Relaxed crystal structures

La2MoO6 (P-3m1), relaxed in r2SCAN:
{"group": "P-3m1", "cell": {"a": 5.468, "c": 4.293}, "sites": [["Mo", "1a", 0, 0, 0], ["La", "2d", "1/3", "2/3", 0.7222], ["O", "6i", 0.1696, 0.8304, 0.2405]]}

La2MoO6 (P-3), relaxed in r2SCAN:
{"group": "P-3", "cell": {"a": 5.547, "c": 4.268}, "sites": [["La", "2d", "1/3", "2/3", 0.2729], ["Mo", "1a", 0, 0, 0], ["O", "6g", 0.1031, 0.3322, 0.7624]]}

La2MoO6 (P-62m), relaxed in r2SCAN:
{"group": "P-62m", "cell": {"a": 6.014, "c": 3.388}, "sites": [["Mo", "1a", 0, 0, 0], ["La", "2d", "1/3", "2/3", 0.5], ["O", "3f", 0.6519, 0, 0], ["O", "3g", 0.2274, 0, 0.5]]}

La2MoO6 (C2/c), relaxed in r2SCAN:
{"group": "C2/c", "cell": {"a": 5.629, "b": 11.889, "c": 7.294, "beta": 92.41}, "sites": [["Mo", "4e", 0, 0.9087, 0.25], ["La", "8f", -0.0085, 0.3395, 0.9967], ["O", "8f", -0.0465, 0.1338, -0.011], ["O", "8f", 0.2357, 0.7625, 0.2779], ["O", "8f", 0.2743, -0.0118, 0.2874]]}

La2MoO6 (R-3), relaxed in r2SCAN:
{"group": "R-3", "cell": {"a": 5.851, "c": 12.931}, "sites": [["Mo", "3a", 0, 0, 0], ["La", "6c", 0, 0, 0.256], ["O", "18f", 0.0452, 0.2891, 0.0833]]}

La2MoO6 (P21/c), relaxed in r2SCAN:
{"group": "P2_1/n", "cell": {"a": 5.543, "b": 4.261, "c": 9.669, "beta": 90.15}, "sites": [["Mo", "2a", 0, 0, 0], ["La", "4e", 0.5009, 0.2657, 0.1657], ["O", "4e", 0.2825, 0.7639, 0.0511], ["O", "4e", 0.9356, 0.7606, 0.8354], ["O", "4e", 0.7839, 0.764, 0.1156]]}

La2MoO6 (P31m), relaxed in r2SCAN:
{"group": "P31m", "cell": {"a": 6.018, "c": 4.95}, "sites": [["Mo", "1a", 0, 0, 0.18], ["La", "2b", "1/3", "2/3", 0.2881], ["O", "3c", 0.7228, 0, 0.0211], ["O", "3c", 0.2753, 0, 0.4264]]}
